Relaxed structures from a DFT study of these cases:
- MoCl5 adsorbed on a full inhibitor layer of benzotriazole (bound by benzotriazole + OH* → C6H4N3* + H2O; 3.6 per nm²) on amorphous Al2O3 with 7.2 OH per nm²
- the reaction [C6H4N3]* + MoCl5 → Cl* + [C6H4N3]MoCl4 at a full inhibitor layer of benzotriazole (bound by benzotriazole + OH* → C6H4N3* + H2O; 3.6 per nm²) on amorphous Al2O3 with 7.2 OH per nm²
- the reaction MoCl5 → MoCl4* + Cl* at a full inhibitor layer of benzotriazole (bound by benzotriazole + OH* → C6H4N3* + H2O; 3.6 per nm²) on amorphous Al2O3 with 7.2 OH per nm²
- the reaction O-H* + MoCl5 → O-MoCl4* + HCl at a full inhibitor layer of benzotriazole (bound by benzotriazole + OH* → C6H4N3* + H2O; 3.6 per nm²) on amorphous Al2O3 with 7.2 OH per nm²
- MoCl5 adsorbed on a full inhibitor layer of benzotriazole (bound by benzotriazole + OH* → C6H4N3* + H2O; 3.6 per nm²), less one molecule per cell, on amorphous Al2O3 with 7.2 OH per nm²
- the reaction MoCl5 → MoCl4* + Cl* at a full inhibitor layer of benzotriazole (bound by benzotriazole + OH* → C6H4N3* + H2O; 3.6 per nm²), less one molecule per cell, on amorphous Al2O3 with 7.2 OH per nm²
- the reaction O-H* + MoCl5 → O-MoCl4* + HCl at a full inhibitor layer of benzotriazole (bound by benzotriazole + OH* → C6H4N3* + H2O; 3.6 per nm²), less one molecule per cell, on amorphous Al2O3 with 7.2 OH per nm²
- the reaction [C6H4N3]* + MoCl5 → Cl* + [C6H4N3]MoCl4 at a full inhibitor layer of benzotriazole (bound by benzotriazole + OH* → C6H4N3* + H2O; 3.6 per nm²), less one molecule per cell, on amorphous Al2O3 with 7.2 OH per nm²

They can include metastable forms and reference structures, such as a clean host or a free molecule. Learned potentials proposed many of the starting structures, and made any amorphous part.

A slab (Al36C24Cl5H26MoN12O57, net moment 1 μB), relaxed in r2SCAN+rVV10 with the first 52 atoms held:
161
Lattice="10.3634 0 0 -0.0736 10.699 0 0 0 32.5" pbc="T T F"
H 0.559 4.656 6
H 9.607 0.713 6.199
H 5.632 10.403 6.731
O 0.467 5.129 6.829
O 9.748 10.666 6.761
H 9.216 6.821 7.071
O 5.081 10.394 7.52
H 5.85 3.325 7.611
H 1.074 0.032 7.696
O 8.667 6.339 7.703
O 9.895 2.857 7.856
O 7.309 9.059 7.923
O 7.394 1.112 8.008
O 5.21 2.731 8.013
O 2.407 3.369 8.13
Al 9.449 4.684 8.081
Al 1.776 5.05 8.104
O 2.843 6.349 8.106
Al 8.641 10.293 8.097
O 1.708 0.529 8.281
Al 1.059 2.227 8.485
Al 5.694 1.061 8.626
O 7.882 4.029 8.639
O 9.609 8.793 8.656
Al 8.473 2.212 8.85
Al 5.698 9.097 8.78
Al 8.071 7.672 8.858
O 3.776 9.044 9.201
Al 3.864 3.176 9.336
O 0.419 4.942 9.326
O 9.387 0.712 9.424
Al 3.141 7.388 9.432
O 4.031 1.361 9.509
O 6.329 7.542 9.528
Al 2.936 10.63 9.5
O 5.972 10.427 9.972
Al 6.879 4.149 10.114
O 0.801 2.328 10.245
O 5.134 4.168 10.174
Al 10.305 8.272 10.16
O 1.593 7.613 10.329
O 9.011 7.104 10.36
O 7.605 2.534 10.503
O 2.728 4.054 10.619
Al 0.226 0.58 10.739
O 4.096 6.629 10.674
Al 0.954 4.024 10.781
O 1.936 10.629 10.955
O 7.274 5.504 11.122
Al 5.875 6.843 11.183
O 9.971 9.604 11.252
Al 4.009 4.947 11.604
Al 8.883 5.935 11.689
Al 5.928 10.142 11.659
O 10.091 4.6 11.951
Al 8.042 1.804 12.079
Al 1.979 7.294 12.099
O 6.371 8.414 12.138
O 9.772 1.335 12.186
O 7.098 0.423 12.526
O 4.427 10.536 12.548
O 2.485 5.664 12.586
O 5.232 5.974 12.627
O 0.264 7.509 12.73
Al 2.558 10.412 12.707
O 4.473 3.594 12.808
Al 10.067 9.206 12.919
O 2.75 8.544 13.071
O 7.57 3.07 13.177
O 2.314 1.469 13.302
O 8.678 6.027 13.489
O 0.884 10.274 13.545
Al 0.41 1.273 13.684
Al 5.989 3.309 13.794
Al 9.826 4.423 13.801
Al 7.028 8.471 13.788
Al 3.488 2.588 13.857
O 8.754 8.878 14.063
Al 5.171 0.151 14.195
O 0.214 2.914 14.281
Al 2.344 5.381 14.327
Al 5.156 6.133 14.335
O 5.047 1.881 14.498
Al 10.061 7.059 14.504
O 0.651 5.563 14.57
O 6.468 9.862 14.744
O 6.535 7.126 14.78
O 9.35 0.901 14.929
O 6.077 4.708 14.902
O 3.528 6.621 14.899
O 2.818 3.81 14.95
Al 7.68 5.631 15.036
Al 2.821 8.361 14.953
O 3.638 10.063 14.951
O 1.008 8.119 15.23
O 8.758 4.244 15.279
Al 8.081 10.409 15.393
Al 9.343 2.598 15.635
H 2.143 3.462 15.798
O 8.899 6.74 15.909
H 3.516 10.34 15.947
H 0.651 8.692 15.973
H 8.571 7.527 16.363
N 7.195 1.028 16.514
N 7.757 2.234 16.67
N 1.496 3.026 16.931
N 3.072 8.533 16.923
N 8.642 9.406 16.926
N 0.254 2.51 17.081
N 10 9.339 17.147
N 6.14 0.845 17.26
N 3.201 9.82 17.347
H 2.701 5.689 17.449
C 7.015 2.89 17.593
H 5.879 8.991 17.761
H 7.919 4.853 17.883
C 5.997 1.99 17.979
N 2.224 2.928 17.999
C 2.912 7.779 18.045
C 8.036 8.948 18.069
C 7.133 4.162 18.167
C 2.716 6.41 18.257
N 10.27 8.874 18.32
C 0.199 2.025 18.356
C 6.697 8.741 18.425
N 3.151 9.94 18.634
H 8.611 1.093 18.67
C 1.456 2.307 18.935
C 9.087 8.616 18.948
C 5.082 2.312 18.988
C 9.572 1.354 19.087
C 6.209 4.471 19.147
C 2.957 8.684 19.129
H 4.323 1.594 19.271
C 5.213 3.555 19.56
H 6.251 5.445 19.621
C 2.552 6 19.567
C 6.472 8.225 19.687
H 2.401 4.946 19.768
H 5.451 8.053 20.005
C 8.843 8.105 20.226
C 1.75 1.958 20.259
H 4.536 3.862 20.349
C 9.881 1.008 20.386
Cl 9.731 4.613 20.366
C 2.789 8.256 20.449
C 2.582 6.907 20.65
C 7.523 7.92 20.58
H 2.709 2.186 20.703
H 9.665 7.872 20.892
H 9.137 0.486 20.976
C 0.765 1.31 20.969
H 2.815 8.963 21.269
H 7.28 7.523 21.558
H 2.443 6.525 21.653
H 0.946 1.027 21.999
Cl 7.149 4.598 22.392
Mo 9.452 4.472 22.543
Cl 1.358 4.283 22.981
Cl 9.453 6.444 23.617
Cl 9.165 2.568 23.718

A slab (Al36C24Cl5H26MoN12O57, net moment 1 μB), relaxed in r2SCAN+rVV10 with the first 52 atoms held:
161
Lattice="10.3634 0 0 -0.0736 10.699 0 0 0 32.5" pbc="T T F"
H 0.559 4.656 6
H 9.607 0.713 6.199
H 5.632 10.403 6.731
O 0.467 5.129 6.829
O 9.748 10.666 6.761
H 9.216 6.821 7.071
O 5.081 10.394 7.52
H 5.85 3.325 7.611
H 1.074 0.032 7.696
O 8.667 6.339 7.703
O 9.895 2.857 7.856
O 7.309 9.059 7.923
O 7.394 1.112 8.008
O 5.21 2.731 8.013
O 2.407 3.369 8.13
Al 9.449 4.684 8.081
Al 1.776 5.05 8.104
O 2.843 6.349 8.106
Al 8.641 10.293 8.097
O 1.708 0.529 8.281
Al 1.059 2.227 8.485
Al 5.694 1.061 8.626
O 7.882 4.029 8.639
O 9.609 8.793 8.656
Al 8.473 2.212 8.85
Al 5.698 9.097 8.78
Al 8.071 7.672 8.858
O 3.776 9.044 9.201
Al 3.864 3.176 9.336
O 0.419 4.942 9.326
O 9.387 0.712 9.424
Al 3.141 7.388 9.432
O 4.031 1.361 9.509
O 6.329 7.542 9.528
Al 2.936 10.63 9.5
O 5.972 10.427 9.972
Al 6.879 4.149 10.114
O 0.801 2.328 10.245
O 5.134 4.168 10.174
Al 10.305 8.272 10.16
O 1.593 7.613 10.329
O 9.011 7.104 10.36
O 7.605 2.534 10.503
O 2.728 4.054 10.619
Al 0.226 0.58 10.739
O 4.096 6.629 10.674
Al 0.954 4.024 10.781
O 1.936 10.629 10.955
O 7.274 5.504 11.122
Al 5.875 6.843 11.183
O 9.971 9.604 11.252
Al 4.009 4.947 11.604
Al 8.886 5.94 11.69
Al 5.906 10.138 11.668
O 10.078 4.587 11.941
Al 8.033 1.798 12.081
Al 1.983 7.278 12.092
O 9.763 1.325 12.196
O 6.361 8.427 12.176
O 7.059 0.436 12.534
O 2.478 5.643 12.569
O 5.233 5.962 12.616
O 4.407 10.511 12.604
O 0.268 7.468 12.675
Al 2.529 10.4 12.69
O 4.491 3.569 12.782
Al 10.079 9.167 12.909
O 2.728 8.548 13.081
O 7.589 3.076 13.178
O 2.318 1.434 13.319
O 8.655 5.994 13.489
O 0.857 10.27 13.556
Al 0.382 1.264 13.705
Al 3.515 2.551 13.819
Al 6.001 3.309 13.78
Al 9.788 4.412 13.785
Al 7.065 8.501 13.829
O 8.81 8.709 14.029
Al 5.189 0.129 14.234
O 0.199 2.911 14.282
Al 2.313 5.343 14.305
Al 5.153 6.134 14.321
O 5.066 1.866 14.492
O 0.622 5.563 14.545
Al 10.002 7.071 14.464
O 3.51 6.572 14.85
O 6.515 7.143 14.79
O 6.551 9.924 14.815
O 2.818 3.769 14.902
O 6.072 4.707 14.887
O 9.299 0.935 15.004
Al 2.803 8.3 14.959
Al 7.664 5.638 15.057
O 3.787 9.908 15.113
O 0.983 8.105 15.182
O 8.755 4.253 15.291
Al 7.999 10.574 15.637
Al 9.381 2.645 15.689
H 2.21 3.259 15.663
O 8.886 6.742 15.928
H 0.628 8.693 15.913
H 3.86 10.024 16.117
H 8.562 7.536 16.37
N 7.147 1.209 16.734
N 1.621 2.46 16.685
N 7.822 2.368 16.805
H 1.412 5.745 16.879
N 2.989 8.201 16.919
N 8.686 9.512 17.039
N 0.326 2.476 17.094
N 10.054 9.355 17.133
N 6.011 1.23 17.382
N 2.409 1.854 17.512
C 7.074 3.207 17.548
N 3.624 9.2 17.568
H 8.211 5.061 17.717
C 1.839 6.121 17.802
C 5.922 2.48 17.915
C 7.285 4.541 17.938
C 2.598 7.297 17.857
C 8.164 9.099 18.239
H 6.008 9.429 18.189
C 0.305 1.828 18.3
N 0.032 8.854 18.27
C 1.638 1.437 18.555
C 4.924 3.091 18.692
C 6.268 5.134 18.651
C 6.862 9.068 18.744
N 3.68 9 18.85
H 4.046 2.546 18.995
C 5.104 4.418 19.022
H 0.971 4.583 18.998
C 1.568 5.489 19
H 6.371 6.164 18.973
C 9.261 8.663 19.005
H 8.625 1.834 19.08
C 3.047 7.813 19.09
C 9.655 1.544 19.226
H 4.332 4.935 19.578
C 2.004 0.763 19.725
H 3.025 0.443 19.887
C 6.716 8.57 20.026
C 2.029 5.998 20.233
C 2.771 7.162 20.297
C 9.097 8.144 20.292
C 10.031 0.89 20.381
H 5.718 8.535 20.447
C 1 0.503 20.631
C 7.81 8.104 20.786
H 9.952 7.795 20.857
H 9.267 0.662 21.115
Cl 6.15 1.191 21.139
H 1.793 5.461 21.144
H 3.115 7.568 21.241
Cl 7.885 3.813 21.28
H 1.159 10.68 21.552
H 7.625 7.701 21.775
Cl 3.659 2.919 21.942
Mo 5.91 3.193 22.222
Cl 5.435 5.443 22.337
Cl 6.392 2.684 24.3

A slab (Al36C24Cl5H26MoN12O57, net moment 1 μB), relaxed in r2SCAN+rVV10 with the first 52 atoms held:
161
Lattice="10.3634 0 0 -0.0736 10.699 0 0 0 32.5" pbc="T T F"
H 0.559 4.656 6
H 9.607 0.713 6.199
H 5.632 10.403 6.731
O 0.467 5.129 6.829
O 9.748 10.666 6.761
H 9.216 6.821 7.071
O 5.081 10.394 7.52
H 5.85 3.325 7.611
H 1.074 0.032 7.696
O 8.667 6.339 7.703
O 9.895 2.857 7.856
O 7.309 9.059 7.923
O 7.394 1.112 8.008
O 5.21 2.731 8.013
O 2.407 3.369 8.13
Al 9.449 4.684 8.081
Al 1.776 5.05 8.104
O 2.843 6.349 8.106
Al 8.641 10.293 8.097
O 1.708 0.529 8.281
Al 1.059 2.227 8.485
Al 5.694 1.061 8.626
O 7.882 4.029 8.639
O 9.609 8.793 8.656
Al 8.473 2.212 8.85
Al 5.698 9.097 8.78
Al 8.071 7.672 8.858
O 3.776 9.044 9.201
Al 3.864 3.176 9.336
O 0.419 4.942 9.326
O 9.387 0.712 9.424
Al 3.141 7.388 9.432
O 4.031 1.361 9.509
O 6.329 7.542 9.528
Al 2.936 10.63 9.5
O 5.972 10.427 9.972
Al 6.879 4.149 10.114
O 0.801 2.328 10.245
O 5.134 4.168 10.174
Al 10.305 8.272 10.16
O 1.593 7.613 10.329
O 9.011 7.104 10.36
O 7.605 2.534 10.503
O 2.728 4.054 10.619
Al 0.226 0.58 10.739
O 4.096 6.629 10.674
Al 0.954 4.024 10.781
O 1.936 10.629 10.955
O 7.274 5.504 11.122
Al 5.875 6.843 11.183
O 9.971 9.604 11.252
Al 4.009 4.947 11.604
Al 8.883 5.935 11.689
Al 5.927 10.142 11.659
O 10.091 4.599 11.951
Al 8.042 1.804 12.079
Al 1.98 7.294 12.098
O 6.372 8.415 12.138
O 9.772 1.335 12.186
O 7.096 0.424 12.527
O 2.485 5.664 12.586
O 5.232 5.974 12.627
O 4.426 10.536 12.55
O 0.264 7.509 12.73
Al 2.558 10.411 12.706
O 4.473 3.594 12.809
Al 10.068 9.206 12.919
O 2.75 8.544 13.071
O 7.571 3.071 13.176
O 2.314 1.469 13.301
O 8.679 6.027 13.489
O 0.884 10.274 13.546
Al 0.41 1.273 13.683
Al 5.991 3.309 13.795
Al 9.826 4.421 13.8
Al 7.029 8.47 13.788
Al 3.491 2.583 13.853
O 8.756 8.876 14.066
Al 5.172 0.148 14.197
O 0.216 2.913 14.282
Al 2.343 5.383 14.325
Al 5.157 6.133 14.335
O 5.048 1.879 14.497
Al 10.061 7.059 14.503
O 0.651 5.563 14.57
O 6.47 9.861 14.744
O 6.537 7.125 14.78
O 9.348 0.901 14.93
O 2.821 3.81 14.948
O 6.077 4.708 14.903
O 3.529 6.62 14.898
Al 7.681 5.63 15.036
Al 2.822 8.36 14.954
O 3.64 10.06 14.957
O 1.009 8.117 15.229
O 8.758 4.243 15.279
Al 8.081 10.408 15.393
Al 9.344 2.598 15.637
H 2.161 3.47 15.779
O 8.9 6.738 15.911
H 0.649 8.691 15.971
H 3.522 10.332 15.957
H 8.571 7.524 16.365
N 7.194 1.027 16.515
N 7.755 2.234 16.67
N 1.492 3.026 16.939
N 3.074 8.525 16.926
N 8.645 9.406 16.927
N 0.251 2.507 17.086
N 10.004 9.335 17.142
N 6.14 0.846 17.264
H 2.69 5.68 17.443
N 3.21 9.808 17.353
C 7.016 2.891 17.593
H 5.884 9.005 17.778
H 7.922 4.853 17.879
C 5.998 1.991 17.984
N 2.219 2.92 18.007
C 2.913 7.767 18.045
C 8.043 8.951 18.073
C 7.136 4.163 18.167
C 2.712 6.398 18.253
N 10.278 8.868 18.313
C 0.196 2.012 18.357
C 6.705 8.753 18.438
N 3.164 9.925 18.64
H 8.611 1.07 18.662
C 1.452 2.292 18.939
C 9.097 8.615 18.948
C 5.088 2.315 18.996
C 9.571 1.331 19.082
C 2.965 8.668 19.132
C 6.217 4.473 19.15
H 4.331 1.597 19.284
C 5.222 3.557 19.568
H 6.262 5.447 19.624
C 2.55 5.985 19.562
C 6.485 8.247 19.705
H 2.396 4.93 19.759
H 5.464 8.084 20.031
C 8.858 8.113 20.23
C 1.744 1.934 20.261
C 9.879 0.975 20.378
H 4.549 3.864 20.359
Cl 9.729 4.597 20.362
C 2.799 8.236 20.451
C 2.587 6.888 20.648
C 7.54 7.941 20.594
H 2.702 2.163 20.708
H 9.683 7.879 20.891
H 9.139 0.44 20.962
C 0.762 1.277 20.966
H 2.83 8.94 21.273
H 7.299 7.554 21.576
H 2.449 6.502 21.651
H 0.943 0.988 21.993
Cl 7.152 4.693 22.402
Mo 9.452 4.489 22.539
Cl 1.349 4.243 22.985
Cl 9.514 6.462 23.613
Cl 9.111 2.58 23.686

A slab (Al36C24H26N12O57), relaxed in r2SCAN+rVV10 with the first 52 atoms held:
155
Lattice="10.3634 0 0 -0.0736 10.699 0 0 0 30" pbc="T T F"
H 0.559 4.656 6
H 9.607 0.713 6.199
H 5.632 10.403 6.731
O 0.467 5.129 6.829
O 9.748 10.666 6.761
H 9.216 6.821 7.071
O 5.081 10.394 7.52
H 5.85 3.325 7.611
H 1.074 0.032 7.696
O 8.667 6.339 7.703
O 9.895 2.857 7.856
O 7.309 9.059 7.923
O 7.394 1.112 8.008
O 5.21 2.731 8.013
O 2.407 3.369 8.13
Al 9.449 4.684 8.081
Al 1.776 5.05 8.104
O 2.843 6.349 8.106
Al 8.641 10.293 8.097
O 1.708 0.529 8.281
Al 1.059 2.227 8.485
Al 5.694 1.061 8.626
O 7.882 4.029 8.639
O 9.609 8.793 8.656
Al 8.473 2.212 8.85
Al 5.698 9.097 8.78
Al 8.071 7.672 8.858
O 3.776 9.044 9.201
Al 3.864 3.176 9.336
O 0.419 4.942 9.326
O 9.387 0.712 9.424
Al 3.141 7.388 9.432
O 4.031 1.361 9.509
O 6.329 7.542 9.528
Al 2.936 10.63 9.5
O 5.972 10.427 9.972
Al 6.879 4.149 10.114
O 0.801 2.328 10.245
O 5.134 4.168 10.174
Al 10.305 8.272 10.16
O 1.593 7.613 10.329
O 9.011 7.104 10.36
O 7.605 2.534 10.503
O 2.728 4.054 10.619
Al 0.226 0.58 10.739
O 4.096 6.629 10.674
Al 0.954 4.024 10.781
O 1.936 10.629 10.955
O 7.274 5.504 11.122
Al 5.875 6.843 11.183
O 9.971 9.604 11.252
Al 4.009 4.947 11.604
Al 8.886 5.94 11.69
Al 5.912 10.139 11.668
O 10.08 4.589 11.943
Al 8.039 1.798 12.079
Al 1.982 7.281 12.094
O 9.769 1.33 12.194
O 6.362 8.422 12.169
O 7.081 0.426 12.524
O 2.477 5.645 12.569
O 5.233 5.963 12.617
O 4.413 10.512 12.608
O 0.266 7.475 12.681
Al 2.532 10.401 12.689
O 4.49 3.572 12.789
Al 10.077 9.174 12.91
O 2.731 8.548 13.082
O 7.587 3.07 13.18
O 2.32 1.436 13.319
O 8.657 6.002 13.489
O 0.862 10.271 13.553
Al 0.387 1.266 13.704
Al 3.515 2.552 13.825
Al 6.001 3.305 13.787
Al 9.793 4.415 13.789
Al 7.06 8.493 13.819
O 8.804 8.731 14.038
Al 5.18 0.125 14.243
O 0.2 2.914 14.283
Al 2.315 5.346 14.306
Al 5.152 6.131 14.322
O 5.063 1.864 14.497
O 0.625 5.566 14.547
Al 10.005 7.073 14.469
O 6.516 7.139 14.787
O 6.542 9.911 14.799
O 2.815 3.771 14.907
O 6.073 4.706 14.892
O 3.511 6.574 14.853
O 9.313 0.929 14.99
Al 2.802 8.303 14.96
Al 7.665 5.638 15.054
O 3.773 9.916 15.119
O 0.981 8.108 15.184
O 8.755 4.255 15.288
Al 8.018 10.544 15.592
Al 9.369 2.64 15.681
H 2.209 3.277 15.67
O 8.885 6.741 15.928
H 0.632 8.698 15.917
H 3.838 10.037 16.124
H 8.562 7.535 16.371
N 7.156 1.167 16.691
N 1.606 2.491 16.715
N 7.801 2.341 16.767
H 1.453 5.731 16.878
N 2.983 8.214 16.921
N 8.695 9.495 17.015
N 0.303 2.493 17.102
N 10.064 9.368 17.131
N 6.051 1.135 17.39
N 2.39 1.911 17.565
C 7.068 3.135 17.575
N 3.59 9.229 17.571
H 8.166 5.01 17.759
C 1.867 6.116 17.802
C 2.602 7.307 17.861
C 5.957 2.362 17.979
C 7.276 4.449 18.024
H 6.003 9.354 18.121
C 8.165 9.086 18.213
C 0.273 1.864 18.317
N 0.038 8.894 18.28
C 1.606 1.494 18.599
C 6.857 9.027 18.698
C 5.005 2.898 18.858
C 6.308 4.963 18.858
N 3.639 9.037 18.855
H 1.028 4.561 18.994
C 1.604 5.48 18.999
C 9.262 8.69 19.002
H 8.582 1.855 19.061
C 3.03 7.837 19.095
C 9.611 1.579 19.232
H 4.16 2.314 19.183
H 6.411 5.977 19.227
C 5.189 4.199 19.266
C 1.957 0.823 19.777
H 2.972 0.492 19.948
H 4.46 4.659 19.922
C 6.704 8.556 19.988
C 2.047 6.001 20.233
C 2.76 7.182 20.3
C 9.092 8.196 20.298
C 9.974 0.935 20.396
H 5.701 8.512 20.396
C 0.942 0.557 20.667
C 7.799 8.139 20.775
H 9.947 7.88 20.882
H 9.204 0.697 21.12
H 1.81 5.461 21.142
H 3.082 7.601 21.247
H 1.161 0.032 21.589
H 7.612 7.765 21.775

A slab (Al36C24H26N12O57), relaxed in r2SCAN+rVV10 with the first 52 atoms held:
155
Lattice="10.3634 0 0 -0.0736 10.699 0 0 0 30" pbc="T T F"
H 0.559 4.656 6
H 9.607 0.713 6.199
H 5.632 10.403 6.731
O 0.467 5.129 6.829
O 9.748 10.666 6.761
H 9.216 6.821 7.071
O 5.081 10.394 7.52
H 5.85 3.325 7.611
H 1.074 0.032 7.696
O 8.667 6.339 7.703
O 9.895 2.857 7.856
O 7.309 9.059 7.923
O 7.394 1.112 8.008
O 5.21 2.731 8.013
O 2.407 3.369 8.13
Al 9.449 4.684 8.081
Al 1.776 5.05 8.104
O 2.843 6.349 8.106
Al 8.641 10.293 8.097
O 1.708 0.529 8.281
Al 1.059 2.227 8.485
Al 5.694 1.061 8.626
O 7.882 4.029 8.639
O 9.609 8.793 8.656
Al 8.473 2.212 8.85
Al 5.698 9.097 8.78
Al 8.071 7.672 8.858
O 3.776 9.044 9.201
Al 3.864 3.176 9.336
O 0.419 4.942 9.326
O 9.387 0.712 9.424
Al 3.141 7.388 9.432
O 4.031 1.361 9.509
O 6.329 7.542 9.528
Al 2.936 10.63 9.5
O 5.972 10.427 9.972
Al 6.879 4.149 10.114
O 0.801 2.328 10.245
O 5.134 4.168 10.174
Al 10.305 8.272 10.16
O 1.593 7.613 10.329
O 9.011 7.104 10.36
O 7.605 2.534 10.503
O 2.728 4.054 10.619
Al 0.226 0.58 10.739
O 4.096 6.629 10.674
Al 0.954 4.024 10.781
O 1.936 10.629 10.955
O 7.274 5.504 11.122
Al 5.875 6.843 11.183
O 9.971 9.604 11.252
Al 4.009 4.947 11.604
Al 8.883 5.932 11.687
Al 5.93 10.144 11.659
O 10.093 4.597 11.957
Al 8.048 1.802 12.077
Al 1.98 7.296 12.101
O 6.369 8.412 12.13
O 9.781 1.342 12.187
O 7.115 0.413 12.52
O 4.428 10.536 12.548
O 2.485 5.672 12.586
O 5.231 5.975 12.629
O 0.261 7.518 12.739
Al 2.558 10.423 12.705
O 4.5 3.569 12.769
Al 10.061 9.215 12.921
O 2.745 8.554 13.07
O 7.585 3.053 13.198
O 2.317 1.479 13.305
O 8.682 6.026 13.488
O 0.881 10.28 13.548
Al 0.425 1.282 13.679
Al 5.988 3.302 13.783
Al 9.837 4.428 13.808
Al 7.011 8.463 13.78
Al 3.482 2.626 13.863
O 8.735 8.901 14.063
Al 5.156 0.16 14.196
O 0.209 2.911 14.307
Al 2.357 5.363 14.333
Al 5.145 6.123 14.339
O 5.045 1.884 14.497
Al 10.069 7.055 14.503
O 0.657 5.566 14.575
O 6.443 9.852 14.731
O 6.53 7.121 14.779
O 9.34 0.897 14.924
O 2.854 3.836 14.937
O 6.083 4.703 14.895
O 3.526 6.642 14.901
Al 2.817 8.364 14.945
Al 7.675 5.633 15.025
O 3.619 10.074 14.95
O 1.001 8.128 15.235
O 8.758 4.251 15.29
Al 8.07 10.393 15.349
Al 9.291 2.588 15.604
O 8.897 6.744 15.902
H 3.479 10.368 15.925
H 0.649 8.699 15.975
H 1.877 3.371 16.06
H 8.559 7.529 16.349
N 7.167 1.011 16.479
N 7.726 2.214 16.665
N 3.055 8.553 16.925
N 8.618 9.419 16.916
N 1.439 3.007 16.98
N 0.205 2.494 17.093
N 6.112 0.81 17.216
N 9.968 9.349 17.162
H 2.786 5.698 17.41
N 3.134 9.838 17.36
C 6.984 2.847 17.605
H 5.84 8.954 17.665
C 5.964 1.936 17.965
N 2.175 2.936 18.043
H 7.911 4.785 17.975
C 2.906 7.783 18.036
C 7.989 8.914 18.025
C 7.116 4.092 18.23
C 2.758 6.405 18.23
C 6.643 8.681 18.338
N 10.217 8.837 18.322
C 0.144 2.029 18.372
N 3.062 9.945 18.648
H 8.572 1.057 18.657
C 9.022 8.547 18.912
C 5.051 2.228 18.983
C 1.393 2.327 18.967
C 9.517 1.343 19.091
C 2.906 8.678 19.13
H 4.287 1.505 19.242
C 6.199 4.369 19.222
C 2.584 5.976 19.53
C 5.193 3.45 19.599
C 6.392 8.1 19.566
H 2.456 4.917 19.713
H 6.255 5.32 19.737
H 5.365 7.902 19.849
C 8.752 7.962 20.153
C 1.677 1.986 20.296
C 9.818 1.006 20.39
H 4.514 3.737 20.392
C 2.736 8.228 20.441
C 7.426 7.753 20.464
C 2.569 6.87 20.622
H 2.637 2.215 20.739
H 9.56 7.683 20.818
H 9.083 0.458 20.968
C 0.692 1.33 20.992
H 2.727 8.926 21.27
H 7.161 7.3 21.413
H 2.425 6.473 21.621
H 0.867 1.035 22.019

A slab (Al36C18ClH22N9O57), relaxed in r2SCAN+rVV10 with the first 52 atoms held:
143
Lattice="10.3634 0 0 -0.0736 10.699 0 0 0 32.5" pbc="T T F"
H 0.559 4.656 6
H 9.607 0.713 6.199
H 5.632 10.403 6.731
O 0.467 5.129 6.829
O 9.748 10.666 6.761
H 9.216 6.821 7.071
O 5.081 10.394 7.52
H 5.85 3.325 7.611
H 1.074 0.032 7.696
O 8.667 6.339 7.703
O 9.895 2.857 7.856
O 7.309 9.059 7.923
O 7.394 1.112 8.008
O 5.21 2.731 8.013
O 2.407 3.369 8.13
Al 9.449 4.684 8.081
Al 1.776 5.05 8.104
O 2.843 6.349 8.106
Al 8.641 10.293 8.097
O 1.708 0.529 8.281
Al 1.059 2.227 8.485
Al 5.694 1.061 8.626
O 7.882 4.029 8.639
O 9.609 8.793 8.656
Al 8.473 2.212 8.85
Al 5.698 9.097 8.78
Al 8.071 7.672 8.858
O 3.776 9.044 9.201
Al 3.864 3.176 9.336
O 0.419 4.942 9.326
O 9.387 0.712 9.424
Al 3.141 7.388 9.432
O 4.031 1.361 9.509
O 6.329 7.542 9.528
Al 2.936 10.63 9.5
O 5.972 10.427 9.972
Al 6.879 4.149 10.114
O 0.801 2.328 10.245
O 5.134 4.168 10.174
Al 10.305 8.272 10.16
O 1.593 7.613 10.329
O 9.011 7.104 10.36
O 7.605 2.534 10.503
O 2.728 4.054 10.619
Al 0.226 0.58 10.739
O 4.096 6.629 10.674
Al 0.954 4.024 10.781
O 1.936 10.629 10.955
O 7.274 5.504 11.122
Al 5.875 6.843 11.183
O 9.971 9.604 11.252
Al 4.009 4.947 11.604
Al 8.883 5.94 11.694
Al 5.927 10.14 11.671
O 10.078 4.595 11.939
Al 8.047 1.804 12.074
Al 1.975 7.283 12.094
O 9.773 1.326 12.191
O 6.377 8.414 12.16
O 7.103 0.426 12.519
O 2.474 5.648 12.574
O 5.233 5.967 12.622
O 4.43 10.51 12.607
O 0.255 7.477 12.699
Al 2.553 10.39 12.688
O 4.453 3.609 12.826
Al 10.08 9.18 12.914
O 7.573 3.089 13.149
O 2.74 8.535 13.08
O 2.329 1.432 13.315
O 8.663 6 13.501
O 0.885 10.261 13.536
Al 0.41 1.26 13.691
Al 3.511 2.54 13.832
Al 5.998 3.31 13.78
Al 9.788 4.396 13.783
Al 7.054 8.472 13.814
O 8.793 8.809 14.066
O 0.241 2.918 14.238
Al 5.192 0.12 14.26
Al 2.316 5.372 14.308
Al 5.163 6.129 14.329
O 5.061 1.869 14.465
Al 10.024 7.051 14.49
O 0.628 5.546 14.557
O 6.533 7.121 14.793
O 6.547 9.89 14.77
O 6.071 4.696 14.9
O 3.518 6.575 14.872
O 9.415 0.92 14.988
O 2.805 3.769 14.953
Al 2.803 8.319 14.965
Al 7.678 5.602 15.073
O 3.755 9.941 15.087
O 0.984 8.101 15.195
O 8.754 4.196 15.283
Al 8.123 10.455 15.465
H 2.16 3.438 15.626
Al 9.482 2.621 15.725
O 8.896 6.714 15.93
H 0.638 8.665 15.961
H 3.792 10.083 16.11
H 8.584 7.498 16.401
N 7.26 1.092 16.557
N 7.931 2.215 16.859
N 2.974 8.314 16.924
N 6.032 1.079 17.002
N 8.716 9.433 16.955
H 1.539 5.779 17.051
Cl 0.769 2.737 17.188
N 10.076 9.329 17.153
C 7.067 2.997 17.547
N 3.504 9.415 17.508
C 5.857 2.27 17.634
C 2.59 7.483 17.929
H 5.966 9.3 17.902
H 8.133 4.835 18.022
C 1.89 6.271 17.95
C 7.193 4.295 18.063
C 8.123 9.113 18.15
C 4.719 2.828 18.235
H 3.792 2.271 18.305
N -0.008 8.962 18.356
C 6.061 4.831 18.638
C 6.788 9.038 18.555
C 4.843 4.111 18.72
N 3.509 9.345 18.802
H 6.099 5.835 19.049
C 9.179 8.806 19.03
C 2.946 8.142 19.124
H 3.99 4.593 19.18
H 1.043 4.811 19.243
C 1.59 5.745 19.191
C 6.567 8.646 19.861
H 5.545 8.598 20.215
C 8.94 8.399 20.346
C 1.978 6.386 20.387
C 2.655 7.588 20.374
C 7.621 8.324 20.742
H 9.763 8.156 21.006
H 1.723 5.923 21.333
H 2.927 8.103 21.287
H 7.38 8.015 21.752
